Relaxed structures: BeAg2I4

The amount of Br in BeAg2I4 was varied, by putting it in place of one I atom in cells of 35, 14 and 7 atoms. In each cell the atoms and the lattice relaxed.

BeAg2I4 (I-42m), relaxed in LDA (Quantum ESPRESSO):
{"group": "I-42m", "cell": {"a": 6.215, "c": 11.365}, "sites": [["Ag", "4d", 0, 0.5, 0.25], ["Be", "2a", 0, 0, 0], ["I", "8i", 0.2343, 0.2343, 0.8933]]}

Br substituting for I in BeAg2I4 (I-42m), 5% Br, relaxed in HSE06 (our DFT code):
35
Lattice="0.0334 -0.0339 -11.615 3.2576 9.8975 5.8265 9.911 -3.3343 -5.8448" pbc="T T T"
Ag 9.918 -0.084 -14.532
I 5.223 -1.534 -12.856
I 8.104 1.351 -12.861
Be 6.659 -0.086 -11.534
I 5.152 1.42 -10.367
Br 7.903 -1.328 -10.266
I 8.08 5.098 -10.345
Ag 9.895 -0.023 -8.768
Ag 3.304 -0.008 -8.732
Ag 6.585 3.269 -8.736
Ag 9.915 6.559 -8.711
I 1.852 1.794 -7.061
I 8.45 1.809 -7.129
I 4.747 4.703 -7.089
I 11.368 4.695 -7.1
Be 9.899 -3.327 -5.878
Be 9.907 3.244 -5.837
Be 3.304 3.256 -5.799
I 8.456 -1.879 -4.588
I 11.341 1.788 -4.554
I 8.452 4.691 -4.555
I 4.76 1.827 -4.503
I 1.844 4.72 -4.543
I 4.722 8.425 -4.536
Ag 9.846 6.58 -2.953
Ag 3.35 -0.052 -2.87
Ag 6.637 3.246 -2.868
Ag 3.28 6.571 -2.901
I 11.722 5.139 -1.366
I 1.427 1.434 -1.346
I 5.162 5.132 -1.301
I 8.038 8.038 -1.301
Be 6.602 6.58 -0.01
I 5.161 8.02 1.289
Ag 3.277 6.595 2.895

Br substituting for I in BeAg2I4 (I-42m), 5% Br, relaxed in PBEsol (our DFT code):
35
Lattice="0.0291 -0.0301 -11.431 3.1424 9.561 5.7328 9.577 -3.2276 -5.7487" pbc="T T T"
Ag 9.584 -0.083 -14.301
I 4.984 -1.543 -12.631
I 7.882 1.363 -12.64
Be 6.429 -0.082 -11.354
I 4.914 1.428 -10.224
I 7.862 4.86 -10.206
Br 7.693 -1.341 -10.119
Ag 3.184 -0.008 -8.588
Ag 9.55 -0.026 -8.627
Ag 6.358 3.158 -8.595
Ag 9.572 6.328 -8.572
I 8.097 1.685 -6.989
I 4.642 4.603 -6.952
I 11.043 4.595 -6.96
I 1.721 1.673 -6.924
Be 9.566 -3.222 -5.779
Be 3.188 3.143 -5.706
Be 9.571 3.129 -5.743
I 8.113 -1.763 -4.529
I 4.659 1.702 -4.456
I 11.02 1.658 -4.507
I 1.716 4.621 -4.495
I 8.109 4.589 -4.501
I 4.616 8.078 -4.488
Ag 3.161 6.349 -2.855
Ag 9.511 6.363 -2.906
Ag 3.237 -0.052 -2.821
Ag 6.411 3.138 -2.826
I 1.435 1.444 -1.306
I 4.923 4.897 -1.26
I 11.262 4.899 -1.323
I 7.822 7.827 -1.257
Be 6.377 6.354 -0.011
I 4.928 7.801 1.251
Ag 3.161 6.366 2.853

Br substituting for I in BeAg2I4 (I-42m), 5% Br, relaxed in r2SCAN (our DFT code):
35
Lattice="0.0291 -0.0298 -11.6188 3.2121 9.7727 5.8263 9.7895 -3.2992 -5.8423" pbc="T T T"
Ag 9.795 -0.085 -14.536
I 5.122 -1.558 -12.84
I 8.031 1.362 -12.85
Be 6.571 -0.089 -11.535
I 5.048 1.431 -10.381
I 8.016 4.994 -10.372
Br 7.834 -1.344 -10.284
Ag 9.761 -0.03 -8.777
Ag 3.245 0 -8.723
Ag 6.498 3.233 -8.744
Ag 9.786 6.471 -8.715
I 8.311 1.756 -7.123
I 4.713 4.674 -7.079
I 11.263 4.683 -7.07
I 1.775 1.738 -7.034
Be 9.777 -3.292 -5.881
Be 3.256 3.214 -5.796
Be 9.785 3.2 -5.837
I 8.32 -1.827 -4.601
I 11.237 1.719 -4.576
I 1.787 4.702 -4.553
I 8.313 4.655 -4.561
I 4.688 8.289 -4.557
I 4.733 1.766 -4.52
Ag 9.721 6.504 -2.961
Ag 3.318 -0.056 -2.86
Ag 6.551 3.198 -2.861
Ag 3.229 6.503 -2.893
I 11.537 5.036 -1.358
I 1.438 1.45 -1.343
I 5.06 5.035 -1.29
I 7.967 7.974 -1.293
Be 6.523 6.493 -0.013
I 5.071 7.942 1.285
Ag 3.229 6.505 2.897

Br substituting for I in BeAg2I4 (I-42m), 12.5% Br, relaxed in HSE06 (our DFT code):
14
Lattice="-3.3489 3.3489 5.8183 3.2655 -3.2655 5.7256 6.5393 6.5393 0" pbc="T T T"
Be 0.033 -0.033 0.078
I 1.805 1.827 4.476
I 4.712 4.734 4.476
Be 3.252 3.287 5.746
I 1.794 -1.794 6.967
I 4.689 1.85 7.032
I 1.789 4.75 7.011
Br -2.07 2.07 7.158
Ag 3.189 0.031 8.641
Ag 6.508 3.35 8.641
Ag -0.058 3.353 8.673
Ag 3.186 6.598 8.673
I 1.375 1.487 10.276
I 5.052 5.164 10.276

Br substituting for I in BeAg2I4 (I-42m), 12.5% Br, relaxed in PBEsol (our DFT code):
14
Lattice="-3.2394 3.2394 5.723 3.1657 -3.1657 5.6398 6.3067 6.3067 0" pbc="T T T"
Be 0.037 -0.037 0.073
I 1.673 1.701 4.434
I 4.606 4.634 4.434
Be 3.139 3.168 5.658
I 1.691 -1.691 6.836
I 4.596 1.71 6.884
I 1.669 4.637 6.89
Br -1.939 1.939 7.028
Ag 3.094 0.023 8.504
Ag -0.07 3.238 8.543
Ag 6.283 3.212 8.504
Ag 3.069 6.377 8.543
I 1.391 1.486 10.127
I 4.821 4.916 10.127

Br substituting for I in BeAg2I4 (I-42m), 12.5% Br, relaxed in r2SCAN (our DFT code):
14
Lattice="-3.31 3.31 5.8157 3.2364 -3.2364 5.7332 6.4408 6.4408 0" pbc="T T T"
Be 0.038 -0.038 0.074
I 1.735 1.761 4.498
I 4.679 4.706 4.498
Be 3.21 3.231 5.751
I 1.76 -1.76 6.967
I 4.671 1.77 7.006
I 1.735 4.706 7.013
Br -2.006 2.006 7.128
Ag 3.161 0.026 8.651
Ag -0.078 3.299 8.677
Ag 6.415 3.28 8.651
Ag 3.141 6.519 8.677
I 1.395 1.496 10.288
I 4.945 5.046 10.288

Br substituting for I in BeAg2I4 (I-42m), 25% Br, relaxed in HSE06 (our DFT code):
7
Lattice="0.0755 -6.5567 -0.0919 -6.5567 0.0755 0.0919 3.3988 -3.3988 -5.7986" pbc="T T T"
Be -3.103 -3.378 -5.655
I 2.011 -8.492 -4.696
Br -1.864 -4.617 -4.393
Ag -3.196 -6.595 -2.903
Ag 0.114 -3.285 -2.903
I -4.987 -5.102 -1.276
I -1.379 -1.494 -1.276

Br substituting for I in BeAg2I4 (I-42m), 25% Br, relaxed in PBEsol (our DFT code):
7
Lattice="0.1016 -6.3268 -0.0797 -6.3268 0.1016 0.0797 3.2849 -3.2849 -5.7109" pbc="T T T"
Be -2.984 -3.241 -5.583
I 1.927 -8.152 -4.625
Br -1.717 -4.508 -4.373
Ag -3.056 -6.326 -2.852
Ag 0.1 -3.169 -2.852
I -4.734 -4.826 -1.24
I -1.399 -1.491 -1.24

Br substituting for I in BeAg2I4 (I-42m), 25% Br, relaxed in r2SCAN (our DFT code):
7
Lattice="0.111 -6.461 -0.0781 -6.461 0.111 0.0781 3.3558 -3.3558 -5.7981" pbc="T T T"
Be -3.044 -3.306 -5.671
I 2.006 -8.356 -4.675
Br -1.775 -4.575 -4.453
Ag -3.109 -6.446 -2.893
Ag 0.096 -3.241 -2.893
I -4.853 -4.941 -1.265
I -1.408 -1.497 -1.265

Br substituting for I in BeAg2I4 (I-42m), 25% Br, relaxed in LDA (Quantum ESPRESSO):
7
Lattice="0.1361 -6.135 -0.0582 -6.135 0.1361 0.0582 3.1862 -3.1862 -5.657" pbc="T T T"
Be -2.887 -3.112 -5.553
I 1.883 -7.882 -4.556
Br -1.598 -4.401 -4.415
Ag -2.915 -6.071 -2.815
Ag 0.072 -3.084 -2.815
I -4.527 -4.583 -1.208
I -1.416 -1.472 -1.208
